Relaxed structures from a DFT study of F on As's site in GaAlAs2 (P-4m2)

They can include metastable forms and reference structures, such as a clean host or a free molecule. Learned potentials proposed many of the starting structures, and made any amorphous part.

A periodic cell (Al12As23FGa12, charge -1, net moment 1 μB), relaxed in DD-RSH-CAM:
48
Lattice="-4.0142 -8.0284 -5.6691 4.0142 -8.0284 5.6691 -8.0284 4.0142 5.6691" pbc="T T T"
Al -2.607 -5.986 -3.407
F -4.405 -6.019 -2.944
Al -2.021 -10.083 -2.782
Al -6.124 -6.007 -2.554
As -2.092 -7.916 -1.634
As -2.096 -4.087 -1.631
As -6.055 -3.916 -1.352
As -1.812 -12.078 -1.321
As -6.09 -8.096 -1.342
Ga -0.09 -7.995 -0.114
Ga -0.108 -4.02 -0.108
Ga -3.904 -12.036 -0.018
Ga -3.972 -8.016 -0.047
Ga -3.966 -3.97 -0.041
Ga -8.071 -3.945 0.021
Ga -11.779 -3.798 0.214
As -3.955 -10.017 1.393
As 0.049 -10.003 1.39
As -8.066 -6.002 1.415
As -3.988 -5.991 1.385
As 0.026 -6.01 1.392
As -8.212 -1.959 1.439
As -4.051 -1.994 1.436
As 0 -2.019 1.407
Al -5.969 -10.019 2.788
Al -1.949 -10.006 2.81
Al -6.016 -5.993 2.772
Al -1.978 -6.004 2.807
Al -6.126 -1.993 2.793
Al -2.013 -2.007 2.82
Al 2.021 -6.027 2.891
As -5.982 -12.034 4.17
As -5.945 -7.997 4.158
As -1.92 -8.003 4.229
As -6.035 -3.998 4.202
As -1.954 -4.01 4.241
As -6.063 0.012 4.207
As 2.189 -7.994 4.356
Ga -3.96 -8.038 5.62
Ga -4.001 -4.007 5.642
Ga 0.109 -8.028 5.661
Ga -4.098 -0.021 5.712
Ga -7.724 -8.231 5.881
As -3.989 -6.02 7.063
As 0.109 -6.017 7.104
As -4.023 -2.029 7.114
Al -5.987 -5.954 8.531
Al -1.964 -6.016 8.457

A periodic cell (Al12As23FGa12, charge -2), relaxed in DD-RSH-CAM:
48
Lattice="-4.0142 -8.0284 -5.6691 4.0142 -8.0284 5.6691 -8.0284 4.0142 5.6691" pbc="T T T"
Al -2.71 -6.001 -3.628
F -4.442 -6.027 -2.947
Al -2.035 -10.1 -2.745
Al -6.152 -6.008 -2.554
As -2.094 -7.898 -1.652
As -2.092 -4.12 -1.664
As -6.047 -3.913 -1.357
As -1.766 -12.081 -1.283
As -6.095 -8.1 -1.335
Ga -3.954 -8.02 -0.056
Ga -0.118 -7.987 -0.104
Ga -3.939 -3.965 -0.062
Ga -0.137 -4.028 -0.1
Ga -3.886 -12.032 -0.027
Ga -8.075 -3.941 0
Ga -11.672 -3.831 0.342
As -3.967 -10.018 1.4
As 0.05 -9.945 1.408
As -8.083 -5.995 1.415
As -3.979 -5.981 1.372
As 0.047 -6.008 1.395
As -0.008 -2.076 1.43
As -8.231 -1.956 1.419
As -4.062 -1.994 1.432
Al -5.978 -10.018 2.799
Al -1.949 -9.996 2.804
Al -6.01 -5.982 2.751
Al -1.967 -5.999 2.798
Al -6.146 -1.989 2.782
Al -2.02 -2.016 2.82
Al 2.03 -9.957 2.901
Al 2.029 -6.032 2.931
As -5.986 -12.051 4.15
As -5.948 -7.974 4.136
As -1.913 -7.995 4.228
As -6.052 -3.994 4.198
As -6.08 0.012 4.205
As -1.962 -4.013 4.251
As 2.254 -7.999 4.397
Ga -3.965 -8.034 5.604
Ga 0.139 -8.034 5.641
Ga -4.016 -4.012 5.647
Ga -4.111 -0.02 5.714
Ga -7.626 -8.188 5.993
As -4.011 -6.026 7.066
As 0.103 -6.025 7.087
As -4.032 -2.029 7.119
Al -1.967 -6.02 8.439
